Relaxed point defects in CuLi3Ga2Al2Ge8N16 (P1)

Each is one defect in a periodic cell, named by the atoms that it adds and removes. Nearby atoms may have rearranged, and its site needn't be the most stable one. Unless it was free, the lattice is the bulk crystal's, which may come from another functional.

N in place of one Ge atom (Al4Cu2Ga4Ge15Li6N33, charge -3), loosely relaxed in r2SCAN:
64
Lattice="6.3116 -7.4396 0.0003 -6.3236 0.4203 -7.4243 6.3237 0.4209 -7.4244" pbc="T T T"
Al 1.569 -0.504 -13.652
N 1.66 -2.25 -12.934
Ge 6.265 -5.584 -12.453
N 7.744 -6.742 -12.222
N -1.493 0.663 -12.217
Ge 3.152 -2.477 -11.837
N 6.293 -4.405 -10.985
N 3.231 -4.155 -11.048
N 3.13 -1.12 -10.552
Ge 1.562 -0.125 -10.552
Ga -1.509 -0.151 -10.468
N 0.104 -1.249 -10.212
Ga 1.6 -4.585 -9.989
Ge 4.751 -4.463 -9.973
Ga 7.903 -4.46 -9.958
N 1.644 -6.399 -9.384
N 7.975 -6.254 -9.206
N 4.631 -6.155 -9.194
Li 3.218 -2.091 -8.677
Ge 6.317 -2.052 -8.716
N 1.705 -3.303 -8.556
N 4.881 -3.188 -8.635
Ge 0.127 -2.243 -8.593
N -1.483 -3.205 -8.525
N 7.824 -3.142 -8.527
Ge 3.045 -6.386 -8.17
Ge 9.459 -6.382 -8.078
Cu 6.301 -6.412 -7.956
Cu 0.129 -6.33 -8.036
N 2.452 -3.546 -7.322
N 0.022 -0.944 -7.228
N 6.299 -0.939 -7.214
N -3.172 -0.56 -7.209
N 3.173 -0.592 -7.232
N 2.934 -4.962 -6.965
Al 4.484 -3.893 -6.957
N 9.38 -4.979 -6.852
Ge 7.812 -3.972 -6.854
Al -1.614 -4.034 -6.835
N 6.185 -4.9 -6.575
N -0.226 -5.113 -6.544
Ge -1.588 -0.921 -6.258
Ge 4.723 -0.957 -6.203
Al 1.599 -0.906 -6.202
N -1.728 -2.645 -5.554
N 4.611 -2.685 -5.514
Li 9.501 -6.001 -5.059
Li 3.026 -5.921 -5.14
Ge 6.267 -5.922 -5.01
N 4.788 -7.06 -4.908
N 7.771 -6.963 -4.899
N 1.621 -2.159 -4.91
Li -0.029 -3.013 -4.491
Li 6.299 -2.94 -4.409
Ge 3.171 -2.853 -4.337
N 3.199 -4.568 -3.576
N 6.258 -4.761 -3.536
Ge 1.589 -0.747 -3.413
Ga -1.592 -0.474 -3.16
N -0.056 -1.562 -2.872
N 3.245 -1.593 -2.935
Ge 4.719 -4.853 -2.498
N 4.595 -6.569 -1.786
Li 3.19 -2.472 -1.214

N in place of one Ge atom (Al4Cu2Ga4Ge15Li6N33, charge -5), loosely relaxed in r2SCAN:
64
Lattice="6.3116 -7.4396 0.0003 -6.3236 0.4203 -7.4243 6.3237 0.4209 -7.4244" pbc="T T T"
Al 1.592 -0.495 -13.666
N 1.603 -2.243 -12.931
Ge 6.301 -5.619 -12.439
N 4.789 -6.712 -12.307
N 7.806 -6.702 -12.258
Ge 3.067 -2.439 -11.769
N 3.257 -4.155 -11.099
N 6.296 -4.382 -11.021
N 3.131 -1.045 -10.551
Ga -1.477 -0.102 -10.494
Ge 1.502 -0.13 -10.547
N 0.046 -1.134 -10.326
Ga 1.6 -4.539 -10.015
Ge 4.735 -4.427 -9.986
Ga 7.91 -4.441 -9.986
N 1.73 -6.362 -9.391
N 8.004 -6.212 -9.222
N 4.654 -6.112 -9.22
N 1.721 -3.041 -8.997
Li -3.077 -2.053 -8.674
Li 3.209 -2.001 -8.75
Ge 6.327 -2.043 -8.725
N 4.861 -3.163 -8.604
N -1.509 -3.261 -8.527
N 7.825 -3.139 -8.535
Cu 0.206 -6.367 -8.119
Ge 9.488 -6.356 -8.112
Ge 3.119 -6.338 -8.091
Ge 0.261 -2.713 -8.077
Cu 6.332 -6.532 -8.003
N -3.174 -0.621 -7.26
N 3.179 -0.57 -7.259
N 0.022 -1.002 -7.195
N 6.312 -0.907 -7.236
Al 4.648 -4.021 -6.93
Ge 7.86 -3.963 -6.853
N 3.26 -5.108 -6.814
N 9.411 -4.978 -6.847
Al -1.629 -3.965 -6.768
N -0.23 -5.193 -6.628
N 6.297 -4.956 -6.619
N 0.271 -3.776 -6.489
Ge -1.61 -0.94 -6.267
Ge 4.727 -0.953 -6.237
Al 1.603 -0.81 -6.21
N 4.623 -2.69 -5.585
N -1.863 -2.603 -5.49
Li 9.507 -5.965 -5.081
Li 3.116 -5.947 -5.106
Ge 6.266 -5.933 -5.031
N 4.828 -7.095 -4.915
N 7.801 -6.914 -4.889
N 1.719 -2.068 -4.943
Li 0.042 -3.02 -4.703
Ge 3.219 -2.842 -4.359
Li 6.298 -2.899 -4.336
N 6.226 -4.783 -3.595
N 3.201 -4.549 -3.587
Ge 1.652 -0.717 -3.409
Ga -1.562 -0.485 -3.187
N 3.293 -1.579 -2.952
N -0.004 -1.552 -2.88
Ge 4.732 -4.841 -2.513
N 4.627 -6.578 -1.815

N in place of one Ge atom (Al4Cu2Ga4Ge15Li6N33, charge -7), loosely relaxed in r2SCAN:
64
Lattice="6.3116 -7.4396 0.0003 -6.3236 0.4203 -7.4243 6.3237 0.4209 -7.4244" pbc="T T T"
Al 1.601 -0.61 -13.747
N 1.717 -2.32 -13.001
Ge 6.31 -5.597 -12.405
N 1.464 0.674 -12.397
N 4.852 -6.709 -12.306
Li 3.201 -5.607 -12.294
Ge 3.218 -2.545 -11.908
N 6.299 -4.416 -10.956
N 3.25 -4.111 -10.909
N 3.075 -1.153 -10.66
Ge 1.493 -0.211 -10.729
Ga -1.803 -0.244 -10.604
N -0.02 -1.258 -10.391
Ga 1.606 -4.77 -10.004
Ge 4.768 -4.461 -9.894
Ga 7.942 -4.55 -9.917
N 7.836 -6.408 -9.42
N 4.622 -6.196 -9.21
Ge 6.31 -2.088 -8.772
Li 3.191 -2.049 -8.812
Ge 0.04 -2.103 -8.747
N 1.544 -3.113 -8.586
N 4.851 -3.259 -8.485
N -1.458 -3.215 -8.531
N 7.847 -3.158 -8.536
N 1.589 -5.747 -8.414
Ge 3.218 -6.367 -7.988
Cu 6.322 -6.395 -8.02
Ge 9.209 -6.246 -7.991
N 6.324 -0.95 -7.266
N 0.021 -0.911 -7.26
N -3.105 -0.65 -7.253
N 3.163 -0.593 -7.291
Ge 1.697 -4.156 -6.999
Ge 8.076 -4.187 -6.924
Al -1.465 -3.936 -6.793
Al 4.786 -3.944 -6.772
N 3.355 -5.049 -6.643
N 6.328 -4.949 -6.527
N 0.032 -4.927 -6.443
N 9.738 -4.882 -6.38
Ge 4.717 -0.928 -6.278
Al 1.638 -1.029 -6.233
Ge -1.54 -0.918 -6.234
N 1.767 -2.759 -5.584
N -1.598 -2.593 -5.52
N 4.647 -2.61 -5.539
N 7.819 -6.998 -5.05
Li 3.156 -6.04 -4.982
Ge 6.283 -5.988 -5.002
N 4.819 -7.108 -4.857
Li 6.307 -3.007 -4.474
Li 0.091 -2.963 -4.434
Ge 3.137 -2.719 -4.159
N 8.069 -7.077 -3.584
N 3.202 -4.703 -3.567
N 6.255 -4.833 -3.532
N 2.52 -0.727 -3.285
Ga -1.591 -0.544 -3.078
N -0.273 -1.805 -2.94
Ge 4.689 -4.914 -2.488
N 4.515 -6.601 -1.7
Li 3.047 -2.317 -1.529
Cu 6.127 -6.883 -0.547

N in place of one Ge atom (Al4Cu2Ga4Ge15Li6N33, charge -2, atomic moments summing to 0.7 μB), loosely relaxed in r2SCAN:
64
Lattice="6.3116 -7.4396 0.0003 -6.3236 0.4203 -7.4243 6.3237 0.4209 -7.4244" pbc="T T T"
Al 1.561 -0.498 -13.645
N 1.661 -2.247 -12.934
Ge 6.255 -5.579 -12.432
N 7.746 -6.726 -12.222
N -1.502 0.668 -12.217
Ge 3.154 -2.47 -11.839
N 6.274 -4.406 -10.959
N 3.218 -4.138 -11.024
Ge 1.57 -0.106 -10.556
N 3.123 -1.123 -10.54
Ga -1.522 -0.132 -10.467
N 0.103 -1.227 -10.226
Ga 1.583 -4.63 -10.036
Ga 7.898 -4.456 -9.954
Ge 4.735 -4.447 -9.941
N 1.616 -6.423 -9.4
N 7.981 -6.249 -9.202
N 4.615 -6.147 -9.17
Li 3.19 -2.065 -8.701
Ge 6.307 -2.042 -8.708
N 1.612 -3.38 -8.553
N 4.848 -3.167 -8.586
Ge 0.103 -2.196 -8.62
Li -3.133 -2.052 -8.632
N -1.45 -3.206 -8.53
N 7.811 -3.139 -8.522
Ge 3.011 -6.394 -8.203
Ge 9.467 -6.385 -8.08
Cu 6.304 -6.429 -7.971
Cu 0.136 -6.337 -8.009
N 2.232 -3.625 -7.312
N 0.028 -0.946 -7.227
N 6.295 -0.926 -7.211
N 3.168 -0.6 -7.236
N -3.181 -0.53 -7.196
N 3.006 -4.809 -7.127
N 9.413 -4.978 -6.855
Ge 7.856 -3.967 -6.852
Al 4.675 -3.94 -6.91
Al -1.579 -4.035 -6.835
N 6.254 -4.941 -6.565
N -0.173 -5.097 -6.527
Ge -1.589 -0.921 -6.259
Ge 4.719 -0.953 -6.206
Al 1.603 -0.902 -6.195
N -1.728 -2.643 -5.558
N 4.607 -2.69 -5.529
Li 3.027 -5.922 -5.147
Li 9.506 -5.994 -5.049
Ge 6.281 -5.947 -4.993
N 4.786 -7.059 -4.911
N 7.784 -6.975 -4.884
N 1.631 -2.178 -4.922
Li -0.029 -3.016 -4.484
Li 6.303 -2.93 -4.41
Ge 3.183 -2.86 -4.329
N 6.25 -4.757 -3.553
N 3.2 -4.573 -3.575
Ge 1.582 -0.78 -3.419
Ga -1.591 -0.478 -3.156
N -0.065 -1.584 -2.88
N 3.249 -1.597 -2.932
Ge 4.722 -4.861 -2.501
N 4.612 -6.573 -1.778

N in place of one Ge atom (Al4Cu2Ga4Ge15Li6N33, charge -4, atomic moments summing to 0.7 μB), loosely relaxed in r2SCAN:
64
Lattice="6.3116 -7.4396 0.0003 -6.3236 0.4203 -7.4243 6.3237 0.4209 -7.4244" pbc="T T T"
Al 1.594 -0.515 -13.663
N 1.655 -2.247 -12.923
Ge 6.286 -5.683 -12.375
N -1.537 0.678 -12.266
N 1.48 0.677 -12.216
Ge 3.149 -2.466 -11.817
N 6.288 -4.413 -10.999
N 3.236 -4.141 -11.045
N 3.158 -1.098 -10.549
Ga -1.547 -0.1 -10.489
Ge 1.575 -0.134 -10.533
N 0.044 -1.142 -10.281
Ga 7.904 -4.45 -9.968
Ge 4.731 -4.44 -9.96
Ga 1.582 -4.48 -9.912
N 1.724 -6.336 -9.371
N 8.02 -6.235 -9.216
N 4.655 -6.133 -9.21
N 1.63 -3.063 -8.739
Ge 0.101 -2.191 -8.669
Li 3.19 -2.052 -8.725
Ge 6.321 -2.052 -8.71
N -1.505 -3.174 -8.61
N 4.857 -3.176 -8.585
N 7.817 -3.147 -8.528
Cu 0.175 -6.407 -8.118
Ge 9.509 -6.353 -8.094
Ge 3.115 -6.344 -8.079
Cu 6.342 -6.405 -7.996
N -0.017 -0.904 -7.265
N 3.18 -0.573 -7.264
N 6.306 -0.919 -7.214
N -3.18 -0.626 -7.246
N 9.475 -4.94 -6.874
Al 4.658 -4.031 -6.91
Al -1.524 -3.921 -6.891
N 3.277 -5.126 -6.799
Ge 7.895 -3.964 -6.847
N -0.25 -5.266 -6.559
N 6.321 -4.928 -6.581
N 0.339 -3.969 -6.467
Ge -1.603 -0.917 -6.269
Al 1.577 -0.856 -6.258
Ge 4.708 -0.971 -6.233
N 4.616 -2.698 -5.565
N -1.764 -2.622 -5.537
Li 3.112 -5.965 -5.099
Li 9.512 -5.953 -5.071
Ge 6.293 -5.93 -5.009
N 1.689 -2.084 -4.963
N 4.841 -7.092 -4.896
N 7.807 -6.941 -4.916
Li 0.068 -3.05 -4.658
Ge 3.181 -2.863 -4.377
Li 6.301 -2.922 -4.405
N 6.247 -4.762 -3.574
N 3.18 -4.565 -3.594
Ge 1.638 -0.71 -3.421
Ga -1.547 -0.49 -3.171
N 3.259 -1.601 -2.957
N 0.001 -1.564 -2.869
Ge 4.719 -4.842 -2.543
N 4.634 -6.562 -1.812
Li 3.18 -2.471 -1.248

N in place of one Ge atom (Al4Cu2Ga4Ge15Li6N33, charge +2, atomic moments summing to 0.9 μB), loosely relaxed in r2SCAN:
64
Lattice="6.3116 -7.4396 0.0003 -6.3236 0.4203 -7.4243 6.3237 0.4209 -7.4244" pbc="T T T"
Al 1.542 -0.505 -13.635
N 1.656 -2.241 -12.938
Ge 6.244 -5.599 -12.387
N 4.781 -6.745 -12.226
N 7.728 -6.725 -12.219
Ge 3.132 -2.453 -11.836
N 6.269 -4.37 -10.976
N 3.175 -4.105 -10.961
N 3.103 -1.116 -10.533
Ga -1.598 -0.156 -10.529
Ge 1.55 -0.094 -10.55
N 0.058 -1.214 -10.214
Ga 1.6 -4.506 -9.94
Ga 7.884 -4.454 -9.936
Ge 4.732 -4.431 -9.95
N 1.592 -6.301 -9.242
N 7.968 -6.241 -9.198
N 4.568 -6.149 -9.185
Li 3.26 -1.987 -8.759
Ge 6.324 -2.054 -8.712
N 4.842 -3.177 -8.567
Ge -0.025 -2.09 -8.584
N -1.475 -3.206 -8.533
N 7.81 -3.146 -8.509
N 1.569 -3.312 -8.253
Ge 9.457 -6.367 -8.084
Ge 3.062 -6.344 -8.119
Cu 6.273 -6.373 -8.023
Cu 0.034 -6.29 -7.994
N 6.301 -0.855 -7.261
N 3.182 -0.596 -7.26
N -0.04 -0.874 -7.202
N -3.202 -0.49 -7.19
N 2.103 -3.639 -7.055
N 2.973 -4.703 -6.934
Al 4.808 -3.934 -6.879
N 9.405 -4.999 -6.823
Al -1.643 -4.013 -6.827
Ge 7.875 -3.969 -6.837
N -0.258 -5.163 -6.539
N 6.301 -4.992 -6.527
Al 1.59 -0.885 -6.326
Ge -1.632 -0.894 -6.213
Ge 4.734 -0.911 -6.228
N 1.894 -2.848 -5.979
N 4.682 -2.655 -5.544
N -1.73 -2.631 -5.546
Li 3.047 -5.994 -5.028
Ge 6.306 -5.996 -4.96
Li 9.462 -6.009 -5.023
N 4.777 -7.041 -4.876
N 1.446 0.258 -4.852
Li -0.073 -3.016 -4.494
Ge 3.228 -2.978 -4.473
Li 6.339 -2.939 -4.385
N 3.193 -4.58 -3.579
N 6.3 -4.786 -3.515
N 3.064 -1.622 -3.196
Ge 1.538 -0.57 -3.193
Ga -1.602 -0.491 -3.155
N 0.004 -1.597 -2.93
Ge 4.732 -4.859 -2.512
N 4.63 -6.569 -1.768
Li 3.142 -2.467 -1.304

Li in place of one N atom (Al4Cu2Ga4Ge16Li7N31, charge +2), loosely relaxed in r2SCAN:
64
Lattice="6.3116 -7.4396 0.0003 -6.3236 0.4203 -7.4243 6.3237 0.4209 -7.4244" pbc="T T T"
Al 1.573 -0.518 -13.646
N 1.698 -2.233 -12.913
Ge 6.315 -5.641 -12.366
N 4.804 -6.69 -12.288
N 7.8 -6.731 -12.224
Ge 3.167 -2.468 -11.809
N 3.2 -4.121 -10.966
N 6.283 -4.442 -10.926
N 3.093 -1.136 -10.491
Ga -1.554 -0.062 -10.534
Ge 1.54 -0.09 -10.533
N 0.028 -1.155 -10.278
Ga 1.586 -4.411 -9.915
Ge 4.736 -4.428 -9.91
Ga 7.909 -4.445 -9.91
N 7.99 -6.237 -9.185
N 4.629 -6.139 -9.162
N 1.666 -6.203 -9.148
Ge 0 -2.06 -8.664
Li 3.178 -2.051 -8.697
Ge 6.338 -1.999 -8.746
N 4.866 -3.153 -8.552
N -1.483 -3.162 -8.516
N 1.503 -3.135 -8.47
N 7.812 -3.132 -8.499
Ge 3.168 -6.36 -8.042
Ge 9.439 -6.364 -8.034
Cu 0.008 -6.366 -7.933
Cu 6.324 -6.394 -7.943
N -0.014 -0.891 -7.199
N 6.312 -0.867 -7.239
N -3.185 -0.582 -7.226
N 3.179 -0.584 -7.227
Al -1.614 -3.984 -6.852
N 3.167 -4.972 -6.798
N 9.444 -4.974 -6.795
Ge 1.604 -3.965 -6.82
Al 4.757 -3.959 -6.846
Ge 7.884 -3.948 -6.817
N 6.326 -4.971 -6.496
N 0.002 -4.924 -6.445
Ge -1.64 -0.923 -6.288
Al 1.627 -0.923 -6.272
Ge 4.732 -0.935 -6.233
N -1.644 -2.63 -5.475
N 4.615 -2.647 -5.519
N 1.637 -2.638 -5.45
Li 3.147 -5.988 -5.008
Li 9.471 -5.991 -4.995
Ge 6.319 -5.974 -4.931
Li -0.017 -3.577 -4.871
N 1.409 0.222 -4.762
N -1.431 0.264 -4.825
Li -0.031 -1.502 -4.536
Ge 3.165 -2.877 -4.382
Li 6.313 -2.932 -4.41
N 6.281 -4.785 -3.508
N 3.202 -4.537 -3.545
N 3.162 -1.548 -3.061
Ga -1.795 -0.352 -3.065
Ge 1.67 -0.474 -3.033
Ge 4.73 -4.807 -2.488
N 4.628 -6.52 -1.699
Li 3.16 -2.474 -1.276

Li in place of one N atom (Al4Cu2Ga4Ge16Li7N31, charge -2), loosely relaxed in r2SCAN:
64
Lattice="6.3116 -7.4396 0.0003 -6.3236 0.4203 -7.4243 6.3237 0.4209 -7.4244" pbc="T T T"
Al 1.574 -0.535 -13.68
N 1.692 -2.236 -12.893
Ge 6.311 -5.607 -12.408
N 4.813 -6.666 -12.325
N 7.782 -6.709 -12.264
Ge 3.173 -2.411 -11.788
N 6.27 -4.365 -10.971
N 3.219 -4.081 -10.966
Ge 1.56 -0.065 -10.565
Ga -1.56 -0.046 -10.57
N 3.072 -1.068 -10.528
N 0.036 -1.12 -10.284
Ga 1.59 -4.431 -9.941
Ge 4.73 -4.406 -9.876
Ga 7.888 -4.397 -9.875
N 1.697 -6.172 -9.168
N 7.973 -6.218 -9.204
N 4.644 -6.144 -9.182
Ge 6.311 -2.011 -8.842
Ge -0.002 -2.028 -8.674
Li 3.22 -2.027 -8.74
N -1.491 -3.129 -8.554
N 4.81 -3.249 -8.459
N 1.5 -3.115 -8.509
N 7.833 -3.201 -8.396
Ge 3.157 -6.381 -8.069
Ge 9.443 -6.371 -8.057
Cu 6.322 -6.356 -7.954
N -0.007 -0.876 -7.206
N 6.312 -0.894 -7.23
N -3.161 -0.6 -7.228
N 3.157 -0.604 -7.24
Al -1.641 -3.972 -6.906
Ge 1.632 -3.948 -6.862
N 3.142 -5.01 -6.775
N 9.479 -5.012 -6.769
Al 4.746 -4.007 -6.807
Ge 7.896 -3.997 -6.769
N 6.321 -4.965 -6.469
N 0.001 -4.89 -6.492
Ge 4.735 -0.939 -6.263
Ge -1.599 -0.876 -6.208
Al 1.591 -0.87 -6.199
N -1.676 -2.638 -5.521
N 1.651 -2.639 -5.475
N 4.614 -2.649 -5.518
Li -0.034 -3.557 -5.064
Li 3.119 -5.965 -4.986
Li 9.49 -5.959 -4.988
N 4.761 -7.012 -4.905
N 7.858 -7.025 -4.862
Ge 6.323 -6.018 -4.933
Li 6.311 -2.925 -4.407
Ge 3.164 -2.82 -4.361
Li 0.014 -2.162 -3.67
N 6.269 -4.773 -3.52
N 3.169 -4.499 -3.548
N 3.21 -1.481 -3.111
Ge 1.461 -0.551 -3.07
Ga -1.457 -0.526 -3.015
Ge 4.708 -4.815 -2.509
N 4.589 -6.476 -1.705
Li 3.105 -2.436 -1.318
Cu 6.316 -6.862 -0.617

Li in place of one N atom (Al4Cu2Ga4Ge16Li7N31, charge -4), loosely relaxed in r2SCAN:
64
Lattice="6.3116 -7.4396 0.0003 -6.3236 0.4203 -7.4243 6.3237 0.4209 -7.4244" pbc="T T T"
Al 1.6 -0.484 -13.659
N 1.671 -2.229 -12.939
Ge 6.275 -5.557 -12.454
N 4.807 -6.716 -12.272
N 7.78 -6.683 -12.256
Ge 3.142 -2.443 -11.835
N 3.259 -4.109 -11.034
N 6.261 -4.449 -10.933
N 3.134 -1.068 -10.571
Ge 1.578 -0.053 -10.583
Ga -1.53 -0.078 -10.53
N 0.081 -1.116 -10.317
Ga 1.612 -4.508 -9.961
Ga 7.951 -4.383 -10.02
Ge 4.728 -4.468 -9.907
N 1.744 -6.371 -9.408
N 4.664 -6.164 -9.194
N 8.067 -6.185 -9.246
N 1.579 -3.143 -8.675
Ge 0.125 -2.107 -8.706
Li 3.16 -2.06 -8.726
Ge 6.297 -2.039 -8.66
N 4.835 -3.177 -8.557
N -1.426 -3.15 -8.526
N 7.816 -3.119 -8.539
Cu 0.237 -6.385 -8.093
Ge 3.129 -6.41 -8.113
Ge 9.555 -6.31 -8.121
Cu 6.402 -6.326 -8.037
N -0.038 -0.788 -7.348
N 3.242 -0.521 -7.31
N 6.329 -0.898 -7.198
N -3.158 -0.643 -7.233
Li 1.539 -4.3 -7.133
N 3.256 -5.118 -6.859
N 9.472 -4.922 -6.878
Al 4.671 -4.016 -6.888
Ge 7.896 -3.943 -6.866
Al -1.524 -3.979 -6.842
N -0.186 -5.163 -6.608
N 6.327 -4.919 -6.584
Al 1.613 -0.699 -6.366
Ge -1.565 -0.917 -6.279
Ge 4.736 -0.945 -6.219
N 4.757 -2.681 -5.553
N -1.738 -2.633 -5.545
Ge 1.359 -2.718 -5.357
Li 3.15 -5.939 -5.095
Li 9.541 -5.928 -5.059
Ge 6.32 -5.919 -5.007
N 4.869 -7.088 -4.905
N 7.853 -6.906 -4.93
Ge 3.289 -2.927 -4.371
Li 6.359 -2.904 -4.408
Li -0.417 -3.004 -4.099
N 6.298 -4.742 -3.576
N 3.329 -4.608 -3.507
Ge 1.596 -0.797 -3.481
Ga -1.576 -0.44 -3.152
N 3.284 -1.597 -3.005
N -0.085 -1.537 -2.793
Ge 4.824 -4.835 -2.465
N 4.722 -6.55 -1.771
Li 3.207 -2.471 -1.267

Li in place of one N atom (Al4Cu2Ga4Ge16Li7N31, charge +1, atomic moments summing to 0.7 μB), loosely relaxed in r2SCAN:
64
Lattice="6.3116 -7.4396 0.0003 -6.3236 0.4203 -7.4243 6.3237 0.4209 -7.4244" pbc="T T T"
Al 1.564 -0.517 -13.663
N 1.692 -2.231 -12.929
Ge 6.314 -5.634 -12.371
N 4.8 -6.676 -12.291
N 7.795 -6.728 -12.234
Ge 3.158 -2.464 -11.816
N 3.198 -4.118 -10.978
N 6.264 -4.434 -10.928
N 3.086 -1.137 -10.502
Ga -1.54 -0.061 -10.536
Ge 1.563 -0.082 -10.542
N 0.047 -1.148 -10.278
Ga 1.592 -4.408 -9.914
Ge 4.715 -4.443 -9.899
Ga 7.888 -4.42 -9.907
N 1.703 -6.177 -9.153
N 4.641 -6.153 -9.155
N 7.991 -6.223 -9.195
Ge 6.166 -1.969 -8.784
Ge -0.005 -2.059 -8.667
Li 3.154 -2.063 -8.705
N -1.49 -3.163 -8.537
N 4.784 -3.223 -8.505
N 1.495 -3.137 -8.463
N 7.718 -3.076 -8.532
Ge 9.449 -6.355 -8.055
Ge 3.172 -6.362 -8.036
Cu 0.033 -6.37 -7.942
Cu 6.33 -6.395 -7.938
N 3.189 -0.584 -7.252
N -0.014 -0.894 -7.198
N 6.295 -0.872 -7.234
N -3.17 -0.582 -7.209
Al -1.623 -3.974 -6.869
Ge 7.847 -3.925 -6.853
N 9.424 -4.942 -6.839
Ge 1.608 -3.966 -6.811
Al 4.731 -3.984 -6.814
N 3.151 -5.004 -6.747
N 6.309 -4.97 -6.49
N -0.006 -4.913 -6.447
Ge -1.628 -0.918 -6.251
Al 1.64 -0.896 -6.284
Ge 4.729 -0.929 -6.228
N -1.651 -2.64 -5.484
N 1.642 -2.623 -5.451
N 4.612 -2.644 -5.512
Li 3.175 -6.032 -4.955
Li 9.473 -5.965 -5.018
Ge 6.346 -5.991 -4.929
Li -0.024 -3.57 -4.88
N 7.813 -7.136 -4.83
N -1.379 0.213 -4.753
Li 0.031 -1.494 -4.518
Ge 3.167 -2.863 -4.366
Li 6.316 -2.93 -4.41
N 6.287 -4.782 -3.514
N 3.192 -4.532 -3.537
N 3.199 -1.531 -3.067
Ge 1.667 -0.467 -3.066
Ga -1.629 -0.537 -2.939
Ge 4.732 -4.834 -2.5
N 4.642 -6.533 -1.701
Li 3.131 -2.464 -1.288

Li in place of one N atom (Al4Cu2Ga4Ge16Li7N31, charge -1, atomic moments summing to 0.7 μB), loosely relaxed in r2SCAN:
64
Lattice="6.3116 -7.4396 0.0003 -6.3236 0.4203 -7.4243 6.3237 0.4209 -7.4244" pbc="T T T"
Al 1.574 -0.525 -13.675
N 1.697 -2.232 -12.906
Ge 6.313 -5.614 -12.394
N 4.808 -6.662 -12.309
N 7.788 -6.712 -12.252
Ge 3.173 -2.426 -11.801
N 6.269 -4.357 -10.965
N 3.217 -4.084 -10.971
Ga -1.569 -0.054 -10.559
Ge 1.568 -0.071 -10.559
N 3.1 -1.078 -10.526
N 0.041 -1.126 -10.286
Ga 1.597 -4.419 -9.933
Ge 4.722 -4.42 -9.881
Ga 7.889 -4.407 -9.885
N 1.707 -6.168 -9.173
N 7.984 -6.221 -9.203
N 4.648 -6.149 -9.176
Ge 6.205 -2.02 -8.798
Ge -0.002 -2.031 -8.672
Li 3.19 -2.036 -8.728
N -1.491 -3.134 -8.556
N 4.768 -3.263 -8.452
N 1.497 -3.119 -8.495
N 7.777 -3.148 -8.45
Ge 3.162 -6.381 -8.065
Ge 9.451 -6.374 -8.06
Cu 6.326 -6.361 -7.957
N -0.006 -0.873 -7.206
N 6.299 -0.897 -7.217
N -3.151 -0.595 -7.212
N 3.163 -0.6 -7.239
Al -1.635 -3.969 -6.905
Ge 1.63 -3.959 -6.852
N 3.14 -5.024 -6.757
N 9.461 -4.978 -6.817
Al 4.727 -4.007 -6.792
Ge 7.879 -3.963 -6.809
N 6.315 -4.954 -6.488
N -0.002 -4.908 -6.491
Ge -1.589 -0.891 -6.208
Al 1.596 -0.873 -6.208
Ge 4.726 -0.934 -6.241
N -1.659 -2.643 -5.505
N 1.643 -2.641 -5.466
N 4.609 -2.647 -5.505
Li -0.03 -3.586 -5.076
Li 3.142 -5.99 -4.972
Li 9.503 -5.93 -5.016
N 4.822 -7.06 -4.852
N 7.882 -6.998 -4.886
Ge 6.346 -5.991 -4.947
Li 6.316 -2.922 -4.409
Ge 3.158 -2.832 -4.357
Li 0.033 -2.181 -3.714
N 6.28 -4.77 -3.521
N 3.178 -4.509 -3.539
N 3.172 -1.484 -3.1
Ge 1.494 -0.481 -3.132
Ga -1.5 -0.497 -3.021
Ge 4.723 -4.82 -2.51
N 4.616 -6.504 -1.713
Li 3.106 -2.434 -1.308
Cu 6.34 -6.851 -0.591

Li in place of one N atom (Al4Cu2Ga4Ge16Li7N31, charge -3, atomic moments summing to 0.6 μB), loosely relaxed in r2SCAN:
64
Lattice="6.3116 -7.4396 0.0003 -6.3236 0.4203 -7.4243 6.3237 0.4209 -7.4244" pbc="T T T"
Al 1.6 -0.481 -13.668
N 1.673 -2.223 -12.94
Ge 6.279 -5.553 -12.452
N 4.813 -6.716 -12.275
N 7.783 -6.685 -12.259
Ge 3.149 -2.442 -11.845
N 3.258 -4.115 -11.045
N 6.271 -4.429 -10.94
N 3.154 -1.079 -10.57
Ga -1.533 -0.087 -10.553
Ge 1.583 -0.065 -10.588
N 0.07 -1.125 -10.317
Ga 1.627 -4.411 -9.964
Ga 7.959 -4.409 -10.014
Ge 4.737 -4.462 -9.92
N 1.746 -6.238 -9.272
N 4.672 -6.165 -9.216
N 8.059 -6.202 -9.249
Ge 0.114 -2.087 -8.694
Ge 6.34 -2.053 -8.696
Li 3.168 -2.039 -8.709
N 4.856 -3.16 -8.577
N 1.583 -3.105 -8.637
N -1.426 -3.149 -8.527
N 7.836 -3.134 -8.542
Cu 0.127 -6.452 -8.062
Ge 3.209 -6.389 -8.066
Ge 9.541 -6.325 -8.12
Cu 6.402 -6.313 -8.032
Li 1.501 -4.489 -7.286
N -0.036 -0.77 -7.335
N 3.224 -0.522 -7.282
N 6.329 -0.925 -7.225
N -3.154 -0.639 -7.248
N 9.464 -4.938 -6.871
Al 4.694 -3.987 -6.875
Ge 7.905 -3.942 -6.863
N 3.279 -5.088 -6.84
Al -1.539 -3.986 -6.846
N -0.222 -5.188 -6.617
N 6.342 -4.924 -6.559
Ge -1.566 -0.919 -6.281
Al 1.603 -0.768 -6.329
Ge 4.738 -0.938 -6.227
Ge 1.343 -2.925 -5.566
N 4.714 -2.659 -5.532
N -1.728 -2.632 -5.546
Li 9.529 -5.957 -5.074
Li 3.148 -5.91 -5.073
Ge 6.317 -5.939 -4.997
N 4.856 -7.085 -4.911
N 7.826 -7.015 -4.852
Ge 3.208 -2.895 -4.386
Li 6.341 -2.913 -4.416
Li -0.375 -2.992 -4.141
N 6.31 -4.762 -3.568
N 3.326 -4.559 -3.491
Ga -1.552 -0.456 -3.175
Ge 1.637 -0.52 -3.215
N 3.189 -1.538 -3.036
N 0.048 -1.522 -2.867
Ge 4.823 -4.837 -2.467
N 4.703 -6.57 -1.793
Li 3.209 -2.479 -1.29
